Relaxed structures from a DFT study of an O vacancy in amorphous Ga2O3

They can include metastable forms and reference structures, such as a clean host or a free molecule. Learned potentials proposed many of the starting structures, and made any amorphous part.

A periodic cell (Ga72O107, charge +2), relaxed in r2SCAN:
179
Lattice="12.9476 0 0 0 12.9476 0 0 0 12.9476" pbc="T T T"
O 4.938 5.664 0.007
O 11.664 6.055 0.014
Ga 2.159 1.172 0.075
O 2.741 7.02 0.217
O 10.55 0.381 0.33
Ga 2.136 8.767 0.316
Ga 12.367 10.202 0.391
O 5.985 11.612 0.374
O 4.209 9.675 0.516
Ga 6.652 5.782 0.573
O 0.382 1.105 0.704
O 0.257 3.88 0.775
Ga 7.036 2.505 0.906
O 10.255 3.606 0.926
Ga 6.192 9.761 0.857
O 8.127 9.583 1.002
O 3.648 3.827 1.092
Ga 3.231 11.136 1.149
Ga 10.092 1.784 1.393
O 7.454 4.326 1.405
Ga 3.654 5.688 1.394
O 5.599 1.447 1.543
O 10.395 8.544 1.538
Ga 11.142 6.826 1.609
O 6.78 7.279 1.676
O 1.878 9.979 1.739
O 2.681 1.48 1.847
Ga 5.608 12.601 1.902
O 9.433 6.239 2.006
Ga 8.516 7.939 2.02
O 12.02 10.734 2.134
O 8.405 1.977 2.222
Ga 9.148 4.425 2.208
Ga 4.187 2.55 2.31
Ga 0.565 4.792 2.295
Ga 0.191 1.761 2.397
O 2.19 5.58 2.571
O 3.931 12.077 2.586
O 5.991 9.688 2.689
O 11.301 1.712 2.814
O 4.793 6.021 2.927
O 12.332 6.168 2.86
Ga 5.435 7.905 3.013
O 3.6 8.138 2.963
Ga 10.616 9.772 2.953
O 6.951 12.217 3.089
O 0.884 0.298 3.342
O 5.669 3.357 3.273
O 0.49 3.286 3.433
Ga 2.779 0.425 3.519
Ga 7.791 0.829 3.516
Ga 0.046 11.615 3.461
O 9.27 10.869 3.601
Ga 2.438 9.396 3.665
O 8.264 8.527 3.779
Ga 7.396 10.368 3.771
Ga 5.978 5.01 3.906
Ga 2.827 6.658 3.924
O 9.742 3.845 3.954
O 3.767 1.945 4.054
O 11.395 8.564 4.076
O 1.449 7.897 4.193
O 7.651 5.678 4.264
O 1.433 10.778 4.308
O 9.397 0.582 4.409
Ga 12.777 7.175 4.423
Ga 10.519 2.063 4.499
O 11.669 11.856 4.699
O 6.907 1.637 4.941
O 5.753 7.676 4.855
Ga 5.273 2.581 5.016
Ga 7.636 7.406 5.124
Ga 0.189 3.465 5.231
Ga 9.812 11.751 5.195
Ga 9.028 4.884 5.299
O 0.579 5.404 5.334
O 3.534 9.768 5.31
O 2.774 0.008 5.414
O 6.57 10.237 5.445
O 3.202 5.883 5.513
O 12.086 1.628 5.713
O 5.584 4.445 5.661
O 9.53 6.762 5.706
Ga 10.603 8.352 5.742
Ga 2.406 11.177 5.927
Ga 5.078 9.027 6.088
O 8.143 12.3 6.138
Ga 8.195 1.169 6.226
O 1.721 3.102 6.219
O 12.165 7.468 6.183
O 9.988 9.993 6.221
Ga 12.256 12.715 6.24
O 9.608 2.357 6.267
O 11.685 4.05 6.311
Ga 2.688 1.527 6.493
O 4.483 2.011 6.641
Ga 2.002 4.972 6.648
Ga 4.686 5.706 6.637
Ga 12.225 5.778 6.918
O 0.728 11.777 6.856
O 8.396 4.772 7.034
O 7.463 7.535 6.98
Ga 6.829 11.326 6.978
O 10.619 12.429 7.077
Ga 11.19 2.579 7.325
O 4.691 7.418 7.335
O 7.309 1.916 7.698
Ga 9.007 6.513 7.708
O 3.501 4.801 7.809
O 5.647 9.898 7.752
O 3.051 11.049 7.754
Ga 9.953 10.882 7.876
O 5.656 12.531 7.947
Ga 5.556 1.433 8.002
O 0.759 5.513 8.013
O 10.822 5.979 8.066
O 1.953 0.976 8.163
Ga 8.368 3.359 8.242
Ga 7.559 8.94 8.21
O 8.127 10.702 8.277
O 9.394 8.295 8.415
Ga 1.686 12.08 8.446
O 12.167 1.761 8.758
O 10.114 3.185 8.791
Ga 4.582 11.222 8.805
Ga 5.151 7.209 9.096
Ga 3.603 3.854 9.347
O 5.678 5.467 9.296
O 4.544 2.234 9.376
O 10.925 10.353 9.387
Ga 0.929 1.798 9.516
O 1.71 3.466 9.599
O 8.815 5.857 9.599
O 6.715 8.066 9.591
Ga 0.695 4.999 9.785
Ga 10.66 5.717 9.846
O 0.721 11.358 9.807
O 7.481 3.447 9.884
Ga 10.692 1.883 10.043
Ga 10.276 8.713 9.956
O 3.281 12.361 10.036
O 8.948 1.198 10.328
Ga 7.183 5.196 10.281
O 11.419 7.397 10.481
O 4.053 7.736 10.517
O 5.305 10.716 10.51
O 11.995 4.752 10.642
Ga 11.958 11.299 10.644
Ga 4.17 0.905 10.689
O 11.164 0.009 10.806
O 6.025 0.542 10.836
O 1.243 6.376 10.929
Ga 7.289 2.008 11.044
O 3.575 4.701 10.995
O 0.994 0.953 11.155
Ga 7.363 7.904 11.284
O 8.968 8.736 11.273
Ga 1.889 11.525 11.308
Ga 3.093 6.442 11.436
Ga 4.401 9.367 11.519
Ga 6.459 11.828 11.523
O 2.502 9.732 11.619
O 11.46 2.459 11.673
O 8.313 11.582 11.732
Ga 12.687 7.109 11.815
Ga 9.332 0.213 11.869
O 7.446 6.152 11.871
O 3.497 2.003 11.98
Ga 12.264 0.781 12.202
O 6.174 3.171 12.216
O 6.134 8.844 12.197
O 10.927 10.309 12.158
O 0.169 11.501 12.252
Ga 4.415 3.7 12.357
Ga 9.153 10.087 12.525
O 8.036 1.44 12.669
Ga 11.733 4.073 12.653
O 2.783 12.335 12.779
O 0.233 8.53 12.945

A periodic cell (Ga72O107, charge +2), relaxed in HSE06:
179
Lattice="12.9476 0 0 0 12.9476 0 0 0 12.9476" pbc="T T T"
O 4.942 5.646 0.02
Ga 2.158 1.173 0.082
O 2.756 7.021 0.215
O 10.556 0.413 0.323
Ga 2.128 8.759 0.314
Ga 12.36 10.196 0.385
O 5.992 11.617 0.372
O 4.223 9.687 0.508
Ga 6.657 5.776 0.57
O 0.377 1.175 0.699
O 0.28 3.975 0.714
Ga 7.04 2.502 0.905
O 10.274 3.61 0.946
Ga 6.197 9.767 0.852
O 8.128 9.575 0.993
O 3.657 3.817 1.1
Ga 3.231 11.129 1.145
Ga 10.094 1.793 1.405
O 7.467 4.319 1.394
Ga 3.659 5.678 1.4
O 5.616 1.444 1.559
Ga 11.131 6.821 1.608
O 10.384 8.535 1.554
O 6.781 7.268 1.677
O 1.898 9.961 1.743
O 2.696 1.466 1.848
Ga 5.614 12.597 1.902
O 9.429 6.236 2.021
Ga 8.51 7.938 2.024
O 12.024 10.714 2.134
O 8.407 1.964 2.22
Ga 9.15 4.424 2.21
Ga 4.199 2.539 2.312
Ga 0.572 4.794 2.278
Ga 0.177 1.724 2.425
O 2.197 5.575 2.574
O 3.937 12.073 2.573
O 6.005 9.678 2.681
O 11.293 1.706 2.83
O 12.34 6.173 2.844
O 4.791 6.022 2.936
Ga 5.441 7.904 3.017
O 3.609 8.134 2.985
Ga 10.614 9.765 2.956
O 6.955 12.213 3.086
O 0.896 0.258 3.314
O 5.663 3.365 3.285
O 0.472 3.28 3.41
Ga 2.791 0.414 3.511
Ga 7.793 0.821 3.516
Ga 0.049 11.584 3.465
O 9.271 10.854 3.615
Ga 2.443 9.382 3.681
O 8.257 8.524 3.78
Ga 7.393 10.365 3.775
Ga 5.962 5.012 3.926
Ga 2.835 6.648 3.928
O 3.786 1.922 4.047
O 9.725 3.843 3.959
O 11.4 8.562 4.076
O 1.455 7.882 4.194
O 7.632 5.682 4.282
O 1.431 10.757 4.317
O 9.394 0.571 4.408
Ga 12.779 7.172 4.41
Ga 10.508 2.055 4.51
O 11.672 11.851 4.693
O 6.909 1.629 4.938
O 5.757 7.69 4.858
Ga 5.276 2.572 5.016
Ga 7.632 7.41 5.127
Ga 0.194 3.465 5.216
Ga 9.815 11.746 5.2
Ga 9.016 4.893 5.294
O 0.582 5.389 5.329
O 3.532 9.77 5.323
O 2.754 0.007 5.407
O 6.567 10.245 5.446
O 3.199 5.882 5.524
O 12.083 1.618 5.709
O 5.567 4.44 5.672
O 9.529 6.762 5.702
Ga 10.611 8.343 5.738
Ga 2.402 11.178 5.932
Ga 5.078 9.033 6.09
O 8.148 12.301 6.149
Ga 8.189 1.167 6.227
O 1.726 3.094 6.198
O 12.166 7.447 6.166
O 10.008 9.982 6.226
Ga 12.256 12.707 6.232
O 9.61 2.341 6.262
O 11.701 4.035 6.309
Ga 2.683 1.519 6.493
O 4.48 1.989 6.634
Ga 2 4.96 6.645
Ga 4.673 5.697 6.658
Ga 12.229 5.766 6.91
O 0.73 11.783 6.857
O 8.404 4.769 7.031
O 7.479 7.541 6.98
Ga 6.833 11.323 6.98
O 10.624 12.412 7.065
Ga 11.189 2.574 7.319
O 4.701 7.413 7.338
O 7.299 1.924 7.691
Ga 9.013 6.511 7.703
O 5.646 9.902 7.748
O 3.492 4.785 7.816
O 3.053 11.063 7.758
Ga 9.961 10.874 7.874
Ga 5.552 1.43 7.999
O 0.76 5.505 8.007
O 5.663 12.529 7.953
O 10.826 5.979 8.055
O 1.941 0.977 8.164
Ga 8.361 3.36 8.241
Ga 7.572 8.933 8.213
O 8.136 10.691 8.264
O 9.4 8.292 8.425
Ga 1.686 12.081 8.45
O 12.158 1.769 8.76
O 10.103 3.167 8.773
Ga 4.586 11.223 8.804
Ga 5.155 7.22 9.1
O 5.692 5.486 9.29
O 4.532 2.226 9.369
Ga 3.581 3.84 9.355
O 10.925 10.369 9.397
Ga 0.917 1.801 9.516
O 1.696 3.469 9.606
O 8.824 5.859 9.592
O 6.717 8.079 9.593
Ga 0.691 5.008 9.782
Ga 10.666 5.751 9.837
O 0.721 11.371 9.812
O 7.481 3.453 9.887
Ga 10.682 1.894 10.038
Ga 10.278 8.731 9.959
O 3.279 12.364 10.047
O 8.948 1.206 10.335
Ga 7.191 5.207 10.27
O 11.426 7.418 10.471
O 4.055 7.736 10.521
O 5.298 10.724 10.514
O 11.992 4.781 10.633
Ga 4.168 0.905 10.691
Ga 11.961 11.319 10.654
O 11.167 0.025 10.817
O 6.022 0.548 10.842
O 1.241 6.381 10.928
Ga 7.286 2.014 11.047
O 3.584 4.702 10.993
O 0.975 0.972 11.158
Ga 7.365 7.911 11.283
O 8.966 8.748 11.267
Ga 1.887 11.514 11.313
Ga 3.089 6.442 11.433
Ga 4.405 9.367 11.523
Ga 6.457 11.835 11.523
O 2.508 9.729 11.63
O 11.441 2.492 11.661
O 8.31 11.597 11.742
Ga 12.68 7.11 11.811
Ga 9.333 0.226 11.873
O 7.435 6.159 11.862
O 3.491 1.999 11.98
Ga 12.258 0.834 12.197
O 6.165 3.159 12.223
O 6.139 8.851 12.194
O 10.918 10.319 12.167
O 0.17 11.483 12.249
Ga 4.412 3.697 12.362
Ga 9.145 10.095 12.521
Ga 11.727 4.101 12.646
O 8.041 1.453 12.666
O 2.758 12.331 12.787
O 11.617 6.08 12.939
O 0.231 8.527 12.941

A periodic cell (Ga72O107, charge +2), relaxed in r2SCAN:
179
Lattice="12.9476 0 0 0 12.9476 0 0 0 12.9476" pbc="T T T"
O 4.946 5.675 0.01
Ga 2.189 1.14 0.065
O 11.811 5.987 0.131
O 2.753 7.032 0.233
O 10.538 0.312 0.289
Ga 2.096 8.76 0.293
Ga 12.357 10.206 0.392
O 6.04 11.639 0.378
O 4.266 9.693 0.51
Ga 6.665 5.783 0.563
O 0.424 0.99 0.677
Ga 6.232 9.779 0.843
Ga 7.049 2.503 0.884
O 10.233 3.6 0.91
O 0.199 3.693 0.981
O 8.162 9.588 0.989
O 3.657 3.841 1.091
Ga 3.262 11.127 1.135
Ga 10.053 1.756 1.28
O 7.456 4.321 1.41
Ga 3.663 5.699 1.4
O 5.605 1.461 1.52
O 10.415 8.533 1.568
Ga 11.164 6.82 1.652
O 6.804 7.277 1.679
O 1.898 9.977 1.717
O 2.665 1.527 1.836
Ga 5.63 12.618 1.909
O 9.455 6.218 2.029
Ga 8.539 7.943 2.022
O 12.021 10.761 2.132
O 8.418 1.97 2.221
Ga 9.148 4.401 2.22
Ga 0.23 1.88 2.271
Ga 4.203 2.563 2.306
Ga 0.556 4.803 2.389
O 2.19 5.587 2.581
O 3.931 12.111 2.562
O 11.32 1.672 2.675
O 6.023 9.709 2.679
O 4.798 6.034 2.929
O 12.329 6.175 2.933
Ga 5.448 7.927 3
O 3.613 8.16 2.965
Ga 10.618 9.806 2.962
O 6.965 12.27 3.124
O 0.86 0.391 3.326
O 5.679 3.364 3.278
Ga 0.035 11.706 3.435
Ga 2.753 0.457 3.502
O 0.427 3.301 3.514
Ga 7.8 0.889 3.573
Ga 2.429 9.424 3.641
O 9.274 10.924 3.615
O 8.286 8.55 3.779
Ga 7.403 10.398 3.781
Ga 5.994 5.02 3.901
Ga 2.847 6.682 3.923
O 3.772 1.956 4.041
O 9.767 3.793 4.011
O 11.41 8.607 4.089
O 1.462 7.919 4.189
Ga 10.647 2.051 4.338
O 7.677 5.676 4.257
O 1.42 10.823 4.266
Ga 12.786 7.228 4.456
O 9.39 0.739 4.573
O 11.638 11.935 4.669
O 5.76 7.683 4.841
O 6.919 1.696 4.989
Ga 5.264 2.601 5.029
Ga 7.644 7.418 5.114
Ga 9.797 11.761 5.244
Ga 0.151 3.513 5.291
Ga 9.057 4.915 5.316
O 3.522 9.789 5.289
O 2.747 0.03 5.399
O 0.561 5.437 5.389
O 6.552 10.238 5.44
O 3.189 5.884 5.511
O 11.983 1.682 5.721
O 5.585 4.464 5.655
O 9.545 6.778 5.694
Ga 10.597 8.367 5.741
Ga 2.388 11.198 5.901
Ga 5.064 9.035 6.072
O 8.101 12.296 6.103
O 12.177 7.527 6.21
O 9.956 9.992 6.211
Ga 12.209 12.733 6.244
Ga 8.171 1.158 6.305
O 1.676 3.117 6.266
O 11.633 4.102 6.352
Ga 2.651 1.537 6.488
O 4.431 2.039 6.637
Ga 4.679 5.714 6.629
Ga 1.995 4.991 6.676
O 9.504 2.311 6.825
O 0.693 11.799 6.83
O 8.435 4.784 7.046
Ga 12.229 5.84 6.956
O 7.456 7.537 6.966
Ga 6.8 11.327 6.975
O 10.595 12.368 7.085
O 4.685 7.422 7.328
Ga 11.213 2.653 7.405
O 7.209 1.907 7.738
Ga 9.003 6.535 7.723
O 5.622 9.893 7.745
O 3.017 11.049 7.732
O 3.498 4.819 7.813
Ga 9.942 10.808 7.903
O 5.604 12.521 7.923
Ga 5.489 1.427 7.996
O 0.752 5.519 8.05
O 1.911 0.966 8.147
O 10.832 6.058 8.092
Ga 8.46 3.286 8.198
Ga 7.532 8.944 8.202
O 8.101 10.708 8.269
O 9.383 8.331 8.379
Ga 1.649 12.07 8.426
O 12.147 1.802 8.789
Ga 4.549 11.218 8.798
O 10.215 3.486 9.042
Ga 5.138 7.199 9.093
O 5.64 5.445 9.306
O 4.508 2.231 9.381
Ga 3.625 3.877 9.354
O 10.934 10.267 9.392
Ga 0.947 1.807 9.52
O 1.723 3.471 9.603
O 8.793 5.915 9.596
O 6.707 8.048 9.578
Ga 0.716 5.007 9.825
Ga 10.603 5.386 9.765
O 0.722 11.319 9.793
O 7.533 3.443 9.851
Ga 10.302 8.582 9.936
O 3.287 12.361 10.021
Ga 10.726 1.967 10.11
Ga 7.187 5.183 10.236
O 8.999 1.234 10.28
O 11.386 7.265 10.508
O 4.062 7.738 10.525
O 5.298 10.719 10.504
Ga 11.95 11.248 10.621
Ga 4.181 0.899 10.693
O 12.052 4.727 10.736
O 6.045 0.555 10.835
O 11.18 12.926 10.771
Ga 7.316 2.026 11.018
O 3.567 4.7 11.013
O 1.264 6.383 10.956
O 1.016 0.912 11.12
O 8.98 8.715 11.247
Ga 7.381 7.877 11.264
Ga 1.897 11.521 11.29
Ga 3.111 6.448 11.454
Ga 4.423 9.363 11.529
Ga 6.459 11.828 11.507
O 2.517 9.731 11.629
O 8.315 11.576 11.674
Ga 9.365 0.179 11.789
O 11.511 2.409 11.75
Ga 12.658 7.072 11.81
O 7.437 6.126 11.852
O 3.512 1.998 11.987
Ga 12.296 0.674 12.192
O 6.187 3.171 12.199
O 6.176 8.855 12.18
O 10.927 10.314 12.159
O 0.171 11.492 12.235
Ga 4.428 3.7 12.359
Ga 9.15 10.079 12.478
O 8.113 1.487 12.641
Ga 11.773 4.034 12.716
O 2.819 12.319 12.755
O 0.208 8.527 12.934

A periodic cell (Ga72O107, charge +2), relaxed in HSE06:
179
Lattice="12.9476 0 0 0 12.9476 0 0 0 12.9476" pbc="T T T"
O 4.947 5.661 0.02
Ga 2.193 1.136 0.073
O 11.791 5.994 0.123
O 2.765 7.034 0.23
O 10.54 0.338 0.285
Ga 2.085 8.752 0.289
Ga 12.35 10.203 0.386
O 6.053 11.647 0.375
O 4.285 9.707 0.503
Ga 6.668 5.779 0.558
O 0.424 1.026 0.664
Ga 6.241 9.789 0.835
Ga 7.052 2.5 0.879
O 10.232 3.598 0.917
O 0.188 3.716 0.989
O 8.168 9.58 0.976
O 3.665 3.836 1.097
Ga 3.262 11.118 1.13
Ga 10.057 1.76 1.294
O 7.463 4.315 1.399
Ga 3.667 5.692 1.405
O 5.619 1.462 1.536
O 10.407 8.52 1.587
Ga 11.157 6.81 1.656
O 6.807 7.267 1.678
O 1.917 9.958 1.717
O 2.673 1.524 1.836
Ga 5.633 12.617 1.908
O 9.454 6.21 2.042
Ga 8.535 7.941 2.025
O 12.026 10.745 2.131
O 8.42 1.96 2.219
Ga 9.146 4.397 2.217
Ga 0.225 1.874 2.277
Ga 4.212 2.557 2.307
Ga 0.563 4.802 2.402
O 3.934 12.112 2.546
O 2.195 5.59 2.583
O 11.32 1.684 2.687
O 6.039 9.702 2.668
O 4.795 6.039 2.937
O 12.339 6.181 2.927
Ga 5.454 7.931 3
O 3.622 8.161 2.985
Ga 10.62 9.8 2.964
O 6.969 12.27 3.119
O 0.866 0.371 3.296
O 5.671 3.374 3.29
Ga 0.036 11.693 3.435
Ga 2.757 0.453 3.492
O 0.431 3.294 3.516
Ga 7.801 0.884 3.573
O 9.276 10.91 3.627
Ga 2.432 9.415 3.651
O 8.28 8.547 3.777
Ga 7.402 10.398 3.782
Ga 5.976 5.024 3.92
Ga 2.859 6.678 3.928
O 3.79 1.935 4.033
O 9.753 3.794 4.017
O 11.415 8.607 4.092
O 1.47 7.909 4.192
Ga 10.639 2.052 4.346
O 7.656 5.682 4.273
O 1.421 10.815 4.264
Ga 12.791 7.233 4.449
O 9.387 0.738 4.573
O 11.64 11.936 4.663
O 5.762 7.701 4.841
O 6.92 1.691 4.985
Ga 5.265 2.593 5.027
Ga 7.638 7.425 5.115
Ga 9.799 11.755 5.249
Ga 0.162 3.506 5.294
Ga 9.04 4.925 5.309
O 3.516 9.794 5.298
O 2.727 0.033 5.391
O 0.566 5.425 5.391
O 6.55 10.25 5.436
O 3.189 5.888 5.523
O 11.977 1.674 5.719
O 5.568 4.461 5.665
O 9.543 6.778 5.689
Ga 10.602 8.358 5.738
Ga 2.383 11.202 5.9
Ga 5.062 9.044 6.071
O 8.106 12.3 6.11
O 12.176 7.511 6.197
O 9.975 9.984 6.214
Ga 12.206 12.726 6.237
Ga 8.167 1.159 6.303
O 1.686 3.111 6.261
O 11.657 4.088 6.362
Ga 2.65 1.528 6.491
O 4.432 2.015 6.629
Ga 1.995 4.987 6.675
Ga 4.67 5.706 6.651
O 9.501 2.302 6.832
O 0.693 11.802 6.828
O 8.445 4.782 7.042
Ga 12.237 5.832 6.951
O 7.472 7.544 6.964
Ga 6.805 11.326 6.974
O 10.601 12.353 7.076
O 4.694 7.417 7.333
Ga 11.208 2.648 7.404
O 7.205 1.914 7.732
Ga 9.009 6.534 7.717
O 5.62 9.9 7.738
O 3.019 11.064 7.733
O 3.491 4.806 7.822
Ga 9.95 10.799 7.899
O 5.614 12.521 7.931
Ga 5.49 1.425 7.994
O 0.756 5.521 8.049
O 1.895 0.963 8.146
O 10.837 6.056 8.081
Ga 8.457 3.287 8.196
Ga 7.543 8.939 8.201
O 8.109 10.697 8.254
O 9.389 8.327 8.382
Ga 1.644 12.066 8.426
O 12.134 1.811 8.793
Ga 4.552 11.222 8.796
O 10.209 3.49 9.037
Ga 5.144 7.211 9.096
O 5.655 5.468 9.301
O 4.494 2.224 9.371
Ga 3.597 3.861 9.361
O 10.934 10.273 9.397
Ga 0.933 1.805 9.517
O 1.707 3.471 9.611
O 8.799 5.912 9.589
O 6.707 8.067 9.579
O 7.529 3.446 9.849
Ga 0.71 5.014 9.823
Ga 10.604 5.387 9.751
O 0.722 11.321 9.796
Ga 10.305 8.587 9.935
O 3.286 12.362 10.028
Ga 10.72 1.984 10.112
Ga 7.193 5.19 10.225
O 9.004 1.247 10.29
O 11.391 7.277 10.502
O 4.065 7.739 10.531
O 5.293 10.727 10.507
Ga 11.949 11.259 10.626
Ga 4.177 0.9 10.691
O 12.046 4.742 10.727
O 6.04 0.56 10.836
O 11.179 12.931 10.781
Ga 7.311 2.032 11.019
O 3.574 4.7 11.011
O 1.263 6.379 10.96
O 1 0.916 11.112
O 8.979 8.722 11.238
Ga 7.382 7.883 11.261
Ga 1.892 11.514 11.292
Ga 3.111 6.447 11.452
Ga 4.428 9.366 11.533
Ga 6.457 11.836 11.504
O 2.523 9.731 11.642
O 11.508 2.43 11.744
O 8.313 11.589 11.676
Ga 9.365 0.191 11.794
O 7.425 6.133 11.842
Ga 12.651 7.07 11.806
O 3.506 1.993 11.985
Ga 12.295 0.702 12.183
O 6.178 3.162 12.203
O 6.182 8.861 12.177
O 10.919 10.32 12.165
O 0.167 11.481 12.231
Ga 4.425 3.698 12.363
Ga 9.143 10.086 12.466
O 8.106 1.491 12.636
Ga 11.768 4.043 12.726
O 2.799 12.313 12.761
O 0.203 8.524 12.927

A periodic cell (Ga72O107, charge +2), relaxed in r2SCAN:
179
Lattice="12.9476 0 0 0 12.9476 0 0 0 12.9476" pbc="T T T"
O 0.148 8.573 0.037
Ga 2.1 1.078 0.092
O 11.984 6.022 0.2
O 10.465 0.489 0.334
O 2.626 7.024 0.305
Ga 2.021 8.757 0.349
Ga 9.126 4.907 0.41
O 6.01 11.611 0.408
Ga 6.386 6.036 0.518
O 4.259 9.644 0.545
Ga 12.266 10.243 0.5
O 0.334 1.022 0.641
O 10.377 3.668 0.91
Ga 6.212 9.728 0.889
O 8.165 9.685 1.012
O 0.279 3.696 1.079
O 3.615 3.865 1.085
O 7.441 4.587 1.085
Ga 3.255 11.091 1.177
Ga 6.756 2.837 1.328
Ga 10.082 1.91 1.415
Ga 3.537 5.721 1.441
O 9.416 6.447 1.355
O 5.477 1.405 1.46
Ga 11.216 6.916 1.637
O 6.712 7.528 1.55
O 10.505 8.643 1.671
O 1.907 9.951 1.792
O 2.57 1.529 1.857
O 8.258 1.841 1.938
Ga 8.546 8.036 1.915
Ga 5.601 12.594 1.937
Ga 4.111 2.524 2.239
Ga 0.22 1.898 2.297
O 12.024 10.808 2.262
Ga 0.461 4.79 2.55
O 3.898 12.113 2.587
O 11.317 1.653 2.732
O 2.146 5.544 2.683
O 4.971 6.032 2.682
O 5.964 9.758 2.732
O 5.837 3.4 2.913
O 12.238 6.201 2.995
Ga 5.391 7.956 3.019
O 3.541 8.082 3.066
Ga 10.652 9.815 3.119
O 6.951 12.271 3.134
O 0.863 0.406 3.334
Ga 2.739 0.454 3.53
Ga 7.83 0.881 3.493
O 0.392 3.278 3.617
Ga 12.931 11.776 3.596
Ga 6.09 5.014 3.74
O 8.271 8.513 3.709
Ga 2.369 9.426 3.7
O 9.276 10.927 3.699
Ga 7.413 10.395 3.796
O 3.868 1.994 3.99
Ga 2.641 6.713 4.007
O 1.314 7.958 4.248
O 10.078 3.775 4.333
O 7.713 5.676 4.255
O 11.363 8.593 4.267
O 1.404 10.854 4.332
Ga 10.673 2.066 4.428
O 9.364 0.752 4.525
Ga 12.674 7.166 4.608
O 5.754 7.644 4.826
O 6.952 1.789 4.888
O 11.663 11.997 4.88
Ga 5.274 2.572 5.051
Ga 7.666 7.4 5.09
Ga 9.081 4.868 5.3
O 3.507 9.794 5.298
Ga 9.826 11.801 5.305
O 2.801 0.056 5.403
Ga 0.055 3.399 5.432
O 5.489 4.433 5.425
O 0.451 5.403 5.432
O 3.12 5.881 5.512
O 6.574 10.2 5.45
O 12.027 1.687 5.657
O 9.549 6.756 5.764
Ga 10.571 8.374 5.94
Ga 2.367 11.227 5.94
Ga 5.056 9.014 6.048
O 8.05 12.323 6.08
Ga 8.179 1.181 6.239
O 1.708 3.098 6.256
O 9.937 10.035 6.279
O 12.118 7.471 6.393
Ga 2.656 1.534 6.533
Ga 4.653 5.683 6.535
Ga 12.208 12.913 6.528
O 4.459 2.024 6.643
Ga 1.945 4.967 6.676
O 9.511 2.285 6.827
O 11.846 3.979 6.813
O 7.453 7.543 6.938
O 0.735 11.9 6.903
O 8.381 4.764 7.049
Ga 6.792 11.324 6.968
Ga 12.198 5.789 7.175
O 10.505 12.44 7.154
O 4.669 7.381 7.279
O 7.197 1.862 7.727
Ga 11.144 2.524 7.685
O 3.536 4.72 7.722
Ga 9.005 6.485 7.729
O 5.598 9.885 7.711
O 3.004 11.007 7.755
Ga 9.915 10.876 7.947
Ga 5.474 1.389 8.012
O 5.59 12.497 7.961
Ga 8.416 3.259 8.15
O 0.873 5.668 8.095
Ga 7.558 8.937 8.144
O 2.168 0.954 8.248
O 12.388 1.352 8.314
O 10.787 5.964 8.328
O 9.436 8.343 8.319
O 8.07 10.716 8.295
Ga 1.691 12.075 8.504
Ga 4.545 11.149 8.773
O 10.07 3.203 9.137
Ga 5.098 7.208 9.053
Ga 3.585 3.84 9.297
O 5.572 5.456 9.303
Ga 0.883 1.765 9.396
O 10.911 10.318 9.433
O 4.575 2.229 9.453
O 1.678 3.443 9.514
O 6.638 8.127 9.509
O 8.645 6.092 9.565
O 7.43 3.448 9.843
Ga 0.787 5.048 9.83
O 0.7 11.285 9.822
Ga 10.279 8.645 9.909
Ga 10.506 5.667 10.136
O 3.208 12.279 10.07
Ga 7.146 5.24 10.185
O 5.243 10.723 10.499
O 4.094 7.731 10.559
Ga 4.034 0.85 10.672
O 11.306 7.374 10.693
Ga 11.951 11.263 10.681
O 12.162 4.857 10.766
O 11.078 12.897 10.799
O 5.93 0.534 10.921
Ga 9.973 2.907 10.926
Ga 6.893 2.137 11.026
O 3.495 4.638 10.968
O 1.352 6.447 10.958
O 0.932 0.931 11.05
Ga 7.336 7.944 11.165
O 8.933 8.786 11.194
Ga 1.847 11.435 11.339
O 8.659 1.655 11.424
Ga 3.202 6.428 11.542
Ga 6.382 11.785 11.542
O 9.617 4.646 11.56
Ga 4.4 9.357 11.55
O 11.577 2.542 11.725
O 2.496 9.68 11.68
O 8.261 11.635 11.665
Ga 9.513 0.035 11.8
O 7.262 6.225 11.819
Ga 12.755 7.087 11.83
O 3.409 1.948 11.992
Ga 12.248 0.825 12.08
O 6.213 8.983 12.129
Ga 4.276 3.64 12.332
O 10.847 10.426 12.252
O 0.15 11.431 12.271
O 6.081 3.091 12.377
Ga 9.088 10.107 12.464
Ga 11.971 4.11 12.729
O 4.719 5.748 12.838
O 2.768 12.277 12.795
